Relaxed structures from a DFT study of these cases:
- C in place of one Si atom in the top plane of the Co/Si-terminated CoSi(100) surface
- C in place of one Si atom 0.6 Å below the Co/Si-terminated CoSi(100) surface
- C in place of one Si atom 3.0 Å below the Co/Si-terminated CoSi(100) surface
- C in place of one Si atom 4.4 Å below the Co/Si-terminated CoSi(100) surface

They can include metastable forms, forms that only their symmetry keeps from distorting, and reference structures, such as a clean host or a free molecule. Many lattices were held, and may come from another functional. Learned potentials proposed many of the starting structures, and made any amorphous part.

A slab (1 C, 40 Co and 39 Si atoms), relaxed in rev-vdW-DF2 with the first 24 atoms held:
80
Lattice="8.833 0 0 0 8.833 0 0 0 23.3" pbc="T T F"
Co 3.776 1.568 5.5
Co 8.193 1.568 5.5
Co 3.776 5.985 5.5
Co 8.193 5.985 5.5
Si 2.903 3.722 5.555
Si 7.319 3.722 5.555
Si 2.903 8.139 5.555
Si 7.319 8.139 5.555
Si 1.514 1.514 6.374
Si 5.93 1.514 6.374
Co 0.64 3.776 6.428
Co 5.056 3.776 6.428
Si 1.514 5.93 6.374
Si 5.93 5.93 6.374
Co 0.64 8.193 6.428
Co 5.056 8.193 6.428
Co 2.848 2.848 7.708
Co 7.265 2.848 7.708
Co 2.848 7.265 7.708
Co 7.265 7.265 7.708
Si 3.722 0.695 7.763
Si 8.139 0.695 7.763
Si 3.722 5.111 7.763
Si 8.139 5.111 7.763
Co 1.575 0.629 8.63
Co 5.991 0.631 8.633
Si 0.688 2.894 8.561
Si 5.104 2.892 8.565
Co 1.577 5.052 8.632
Co 5.99 5.051 8.635
Si 0.689 7.307 8.565
Si 5.103 7.309 8.568
Co 3.775 1.549 9.918
Co 8.19 1.554 9.917
Co 3.78 5.971 9.93
Co 8.197 5.972 9.925
Si 2.911 3.712 9.965
Si 7.317 3.712 9.97
Si 2.904 8.125 9.977
Si 7.315 8.117 9.969
Si 1.517 1.504 10.777
Si 5.921 1.508 10.784
Co 0.641 3.771 10.809
Co 5.064 3.76 10.834
Si 1.519 5.922 10.792
Si 5.933 5.917 10.797
Co 0.647 8.175 10.836
Co 5.056 8.176 10.841
Si 8.104 0.658 12.138
Co 2.85 2.845 12.109
Co 7.258 2.845 12.127
Co 7.27 7.243 12.129
Co 2.845 7.259 12.135
Si 3.715 0.68 12.204
Si 3.731 5.089 12.198
Si 8.154 5.091 12.21
Si 0.693 2.878 12.923
Co 5.985 0.643 13.002
Si 5.108 2.891 13.013
Co 1.569 5.04 13.039
Co 6.007 5.063 13.041
Si 0.698 7.317 13.002
Si 5.12 7.311 13.006
Co 1.55 0.701 13.058
Co 8.082 1.512 14.261
Co 3.698 1.596 14.317
Co 3.755 5.98 14.323
Co 8.216 5.97 14.36
Si 7.366 3.72 14.543
Si 2.951 3.789 14.52
Si 2.932 8.141 14.508
Si 7.309 8.119 14.548
C 1.053 1.48 14.768
Co 0.71 8.404 15.042
Co 0.78 3.345 15.073
Co 5.141 3.782 15.133
Co 5.106 8.193 15.128
Si 5.852 1.568 15.173
Si 1.528 6.041 15.163
Si 5.926 6.001 15.196

A slab (1 C, 40 Co and 39 Si atoms), relaxed in rev-vdW-DF2 with the first 24 atoms held:
80
Lattice="8.833 0 0 0 8.833 0 0 0 23.3" pbc="T T F"
Co 3.776 1.568 5.5
Co 8.193 1.568 5.5
Co 3.776 5.985 5.5
Co 8.193 5.985 5.5
Si 2.903 3.722 5.555
Si 7.319 3.722 5.555
Si 2.903 8.139 5.555
Si 7.319 8.139 5.555
Si 1.514 1.514 6.374
Si 5.93 1.514 6.374
Co 0.64 3.776 6.428
Co 5.056 3.776 6.428
Si 1.514 5.93 6.374
Si 5.93 5.93 6.374
Co 0.64 8.193 6.428
Co 5.056 8.193 6.428
Co 2.848 2.848 7.708
Co 7.265 2.848 7.708
Co 2.848 7.265 7.708
Co 7.265 7.265 7.708
Si 3.722 0.695 7.763
Si 8.139 0.695 7.763
Si 3.722 5.111 7.763
Si 8.139 5.111 7.763
Co 1.574 0.632 8.63
Co 5.995 0.628 8.632
Si 0.687 2.894 8.565
Si 5.107 2.893 8.56
Co 5.993 5.048 8.635
Co 1.573 5.053 8.632
Si 0.684 7.31 8.567
Si 5.106 7.306 8.566
Co 3.789 1.55 9.909
Co 8.19 1.556 9.926
Co 3.786 5.968 9.925
Co 8.188 5.971 9.928
Si 2.908 3.714 9.96
Si 7.323 3.712 9.98
Si 2.904 8.123 9.965
Si 7.318 8.123 9.981
Si 1.507 1.505 10.778
Si 5.939 1.505 10.785
Co 0.64 3.763 10.828
Co 5.065 3.764 10.817
Si 1.512 5.922 10.787
Si 5.927 5.918 10.803
Co 0.637 8.183 10.832
Co 5.06 8.175 10.83
Co 2.848 2.823 12.068
Co 7.266 2.85 12.143
Co 2.836 7.261 12.107
Co 7.261 7.25 12.142
Si 3.717 0.665 12.175
Si 8.148 0.685 12.211
Si 3.713 5.054 12.23
Si 8.144 5.092 12.212
Co 1.571 0.643 13.009
Co 5.988 0.661 13.025
Si 0.757 2.924 13.012
Si 5.089 2.874 12.951
Co 1.57 5.101 12.993
Si 0.68 7.304 12.995
Si 5.12 7.318 12.992
Co 5.977 5.025 13.065
Co 3.714 1.557 14.324
Co 8.19 1.629 14.331
Co 3.756 6.056 14.271
Co 8.169 5.93 14.375
Si 7.368 3.756 14.531
Si 7.315 8.141 14.548
Si 2.89 8.165 14.543
C 2.819 3.026 15.043
Co 4.587 3.74 14.966
Co 1.136 3.774 15.116
Si 1.552 6.071 15.125
Co 0.66 8.188 15.121
Co 5.115 8.221 15.102
Si 1.501 1.476 15.217
Si 5.894 1.619 15.155
Si 5.863 5.971 15.187

A slab (1 C, 40 Co and 39 Si atoms), relaxed in rev-vdW-DF2 with the first 24 atoms held:
80
Lattice="8.833 0 0 0 8.833 0 0 0 23.3" pbc="T T F"
Co 3.776 1.568 5.5
Co 8.193 1.568 5.5
Co 3.776 5.985 5.5
Co 8.193 5.985 5.5
Si 2.903 3.722 5.555
Si 7.319 3.722 5.555
Si 2.903 8.139 5.555
Si 7.319 8.139 5.555
Si 1.514 1.514 6.374
Si 5.93 1.514 6.374
Co 0.64 3.776 6.428
Co 5.056 3.776 6.428
Si 1.514 5.93 6.374
Si 5.93 5.93 6.374
Co 0.64 8.193 6.428
Co 5.056 8.193 6.428
Co 2.848 2.848 7.708
Co 7.265 2.848 7.708
Co 2.848 7.265 7.708
Co 7.265 7.265 7.708
Si 3.722 0.695 7.763
Si 8.139 0.695 7.763
Si 3.722 5.111 7.763
Si 8.139 5.111 7.763
Co 1.578 0.631 8.633
Co 5.99 0.631 8.631
Si 0.69 2.891 8.563
Si 5.104 2.892 8.567
Co 1.579 5.049 8.631
Co 5.99 5.048 8.635
Si 0.689 7.31 8.563
Si 5.103 7.311 8.568
Co 3.787 1.549 9.922
Co 8.197 1.55 9.92
Co 3.776 5.978 9.925
Co 8.188 5.974 9.912
Si 2.908 3.708 9.969
Si 7.322 3.705 9.969
Si 2.904 8.13 9.987
Si 7.311 8.127 9.97
Si 1.52 1.5 10.793
Si 5.932 1.5 10.79
Co 0.643 3.744 10.814
Co 5.066 3.762 10.834
Si 1.512 5.928 10.778
Si 5.923 5.919 10.792
Co 0.641 8.175 10.815
Co 5.047 8.18 10.854
Co 2.859 2.844 12.098
Co 7.294 2.823 12.119
Co 2.877 7.248 12.15
Co 7.234 7.262 12.113
Si 8.145 0.655 12.188
Si 3.708 5.073 12.197
Si 8.145 5.09 12.162
Si 3.743 0.696 12.258
Co 1.517 5.076 12.945
Co 1.597 0.611 13.014
Co 5.972 0.645 13.014
Si 0.763 2.874 13.009
Si 5.155 2.898 12.998
Co 6.012 5.061 13.021
Si 0.685 7.278 12.952
Si 5.072 7.261 13.028
Co 8.214 1.543 14.297
Co 8.128 5.967 14.287
Co 3.739 1.778 14.438
Si 7.487 3.722 14.427
Co 3.701 5.669 14.424
Si 7.272 8.14 14.543
Si 2.868 8.099 14.559
C 3.604 3.73 14.714
Co 1.879 3.614 14.946
Si 1.442 5.949 15.121
Co 0.637 8.106 15.071
Co 5.038 8.183 15.1
Si 1.478 1.376 15.245
Si 5.987 1.529 15.188
Co 5.315 3.774 15.206
Si 5.93 6.037 15.187

A slab (1 C, 40 Co and 39 Si atoms), relaxed in rev-vdW-DF2 with the first 24 atoms held:
80
Lattice="8.833 0 0 0 8.833 0 0 0 23.3" pbc="T T F"
Co 3.776 1.568 5.5
Co 8.193 1.568 5.5
Co 3.776 5.985 5.5
Co 8.193 5.985 5.5
Si 2.903 3.722 5.555
Si 7.319 3.722 5.555
Si 2.903 8.139 5.555
Si 7.319 8.139 5.555
Si 1.514 1.514 6.374
Si 5.93 1.514 6.374
Co 0.64 3.776 6.428
Co 5.056 3.776 6.428
Si 1.514 5.93 6.374
Si 5.93 5.93 6.374
Co 0.64 8.193 6.428
Co 5.056 8.193 6.428
Co 2.848 2.848 7.708
Co 7.265 2.848 7.708
Co 2.848 7.265 7.708
Co 7.265 7.265 7.708
Si 3.722 0.695 7.763
Si 8.139 0.695 7.763
Si 3.722 5.111 7.763
Si 8.139 5.111 7.763
Co 1.575 0.625 8.625
Co 5.996 0.628 8.631
Si 0.692 2.89 8.573
Si 5.112 2.893 8.558
Co 1.582 5.049 8.634
Co 5.992 5.048 8.633
Si 0.695 7.308 8.571
Si 5.103 7.309 8.575
Co 8.205 1.549 9.928
Co 3.789 1.569 9.859
Co 3.757 5.982 9.937
Co 8.194 5.969 9.919
Si 2.899 3.7 9.981
Si 7.314 3.692 9.971
Si 7.312 8.124 9.976
Si 2.933 8.167 10.008
Si 1.565 1.485 10.791
Si 5.86 1.467 10.824
Co 0.646 3.763 10.83
Co 5.05 3.75 10.822
Si 1.523 5.941 10.792
Si 5.921 5.917 10.782
Co 0.651 8.163 10.828
Co 5.064 8.158 10.836
Co 2.838 2.847 12.129
Co 7.261 2.818 12.11
Co 7.251 7.24 12.12
Si 8.135 0.659 12.164
Si 3.723 5.082 12.194
Si 8.137 5.076 12.18
Co 2.904 7.343 12.202
C 3.387 0.175 12.886
Co 1.591 0.636 13.014
Co 6.014 0.589 13.019
Si 5.102 2.846 12.951
Si 0.703 2.882 12.984
Co 5.987 5.027 13.003
Co 1.575 5.071 12.997
Si 0.68 7.29 13.004
Si 5.109 7.296 13.012
Co 3.768 1.422 14.144
Co 8.16 1.534 14.281
Co 3.747 5.936 14.336
Co 8.151 5.943 14.307
Si 2.899 3.665 14.489
Si 7.315 3.693 14.504
Si 7.327 8.118 14.531
Si 2.895 8.046 14.82
Si 5.91 1.555 15.142
Co 0.691 3.74 15.105
Co 5.087 3.714 15.077
Co 0.686 8.17 15.123
Co 5.133 8.168 15.13
Si 1.458 1.546 15.178
Si 1.467 5.944 15.176
Si 5.91 5.949 15.158

A slab (1 C, 40 Co and 39 Si atoms), relaxed in rev-vdW-DF2 with the first 24 atoms held:
80
Lattice="8.833 0 0 0 8.833 0 0 0 23.3" pbc="T T F"
Co 3.776 1.568 5.5
Co 8.193 1.568 5.5
Co 3.776 5.985 5.5
Co 8.193 5.985 5.5
Si 2.903 3.722 5.555
Si 7.319 3.722 5.555
Si 2.903 8.139 5.555
Si 7.319 8.139 5.555
Si 1.514 1.514 6.374
Si 5.93 1.514 6.374
Co 0.64 3.776 6.428
Co 5.056 3.776 6.428
Si 1.514 5.93 6.374
Si 5.93 5.93 6.374
Co 0.64 8.193 6.428
Co 5.056 8.193 6.428
Co 2.848 2.848 7.708
Co 7.265 2.848 7.708
Co 2.848 7.265 7.708
Co 7.265 7.265 7.708
Si 3.722 0.695 7.763
Si 8.139 0.695 7.763
Si 3.722 5.111 7.763
Si 8.139 5.111 7.763
Si 5.107 7.307 8.549
Co 1.604 0.629 8.63
Si 0.696 2.896 8.554
Si 5.107 2.914 8.569
Co 1.579 5.045 8.621
Co 5.997 5.055 8.614
Si 0.687 7.305 8.554
Co 5.975 0.672 8.836
Co 8.254 1.564 9.889
Co 3.768 5.97 9.904
Co 8.193 5.958 9.903
Co 3.892 1.53 9.977
Si 2.913 3.698 9.957
Si 7.283 3.655 9.964
Si 2.874 8.096 9.957
Si 7.354 8.12 9.965
C 5.588 1.105 10.767
Si 1.523 1.497 10.769
Co 0.64 3.753 10.805
Co 5.04 3.802 10.816
Si 1.508 5.906 10.772
Si 5.938 5.905 10.758
Co 5.02 8.141 10.794
Co 0.657 8.161 10.812
Si 8.138 0.695 12.109
Co 2.827 2.832 12.093
Co 7.241 2.834 12.068
Co 7.256 7.247 12.088
Co 2.823 7.251 12.115
Si 3.666 0.658 12.19
Si 3.709 5.09 12.173
Si 8.13 5.068 12.158
Co 5.938 0.696 12.746
Si 5.092 2.886 12.922
Co 1.541 0.642 12.998
Si 0.671 2.894 12.969
Co 1.56 5.056 12.993
Co 5.983 5.058 12.978
Si 0.676 7.303 12.98
Si 5.102 7.296 12.957
Co 8.118 1.545 14.239
Co 3.707 1.571 14.273
Co 3.712 5.982 14.288
Co 8.124 5.97 14.274
Si 7.288 8.158 14.415
Si 2.879 3.734 14.511
Si 7.301 3.72 14.466
Si 2.869 8.154 14.528
Si 5.888 1.578 15.045
Co 5.093 8.232 15.008
Si 1.439 1.581 15.148
Co 0.657 3.779 15.086
Co 5.089 3.78 15.05
Si 5.876 6.016 15.125
Co 0.647 8.201 15.085
Si 1.449 6.001 15.15

A slab (1 C, 40 Co and 39 Si atoms), relaxed in rev-vdW-DF2 with the first 24 atoms held:
80
Lattice="8.833 0 0 0 8.833 0 0 0 23.3" pbc="T T F"
Co 3.776 1.568 5.5
Co 8.193 1.568 5.5
Co 3.776 5.985 5.5
Co 8.193 5.985 5.5
Si 2.903 3.722 5.555
Si 7.319 3.722 5.555
Si 2.903 8.139 5.555
Si 7.319 8.139 5.555
Si 1.514 1.514 6.374
Si 5.93 1.514 6.374
Co 0.64 3.776 6.428
Co 5.056 3.776 6.428
Si 1.514 5.93 6.374
Si 5.93 5.93 6.374
Co 0.64 8.193 6.428
Co 5.056 8.193 6.428
Co 2.848 2.848 7.708
Co 7.265 2.848 7.708
Co 2.848 7.265 7.708
Co 7.265 7.265 7.708
Si 3.722 0.695 7.763
Si 8.139 0.695 7.763
Si 3.722 5.111 7.763
Si 8.139 5.111 7.763
Co 1.608 0.621 8.642
Si 0.691 2.882 8.557
Si 5.103 2.918 8.559
Co 1.577 5.031 8.63
Co 5.984 5.066 8.613
Si 0.693 7.299 8.561
Si 5.109 7.33 8.567
Co 5.99 0.682 8.764
Co 8.242 1.528 9.875
Si 7.283 3.675 9.925
Co 8.183 5.948 9.909
Co 3.78 5.986 9.91
Co 3.923 1.54 9.978
Si 2.893 3.677 9.962
Si 2.919 8.122 9.978
Si 7.347 8.11 9.964
C 5.778 1.33 10.687
Si 1.503 1.471 10.783
Co 0.593 3.72 10.835
Co 5.002 3.791 10.813
Si 1.501 5.889 10.774
Si 5.917 5.904 10.765
Co 0.654 8.138 10.817
Co 5.1 8.284 10.823
Co 6.97 2.545 11.833
Co 2.81 2.796 12.101
Co 2.821 7.236 12.113
Co 7.219 7.226 12.101
Si 3.688 0.641 12.226
Si 8.102 0.609 12.151
Si 8.088 5.034 12.151
Si 3.687 5.063 12.177
Co 1.529 0.605 13.002
Co 5.941 0.584 13.017
Si 0.638 2.84 12.966
Si 5.042 2.84 12.97
Co 1.531 5.013 12.984
Co 5.971 4.996 12.973
Si 0.662 7.263 12.98
Si 5.074 7.273 12.976
Co 8.082 1.546 14.245
Co 3.665 1.531 14.325
Co 3.68 5.946 14.288
Co 8.091 5.934 14.265
Si 2.831 3.702 14.533
Si 7.239 3.7 14.55
Si 2.848 8.113 14.531
Si 7.263 8.112 14.494
Si 5.838 1.552 15.138
Co 0.608 3.744 15.067
Co 5.035 3.747 15.079
Si 1.414 5.947 15.148
Si 5.841 5.949 15.141
Co 0.623 8.153 15.089
Co 5.053 8.153 15.097
Si 1.4 1.548 15.154
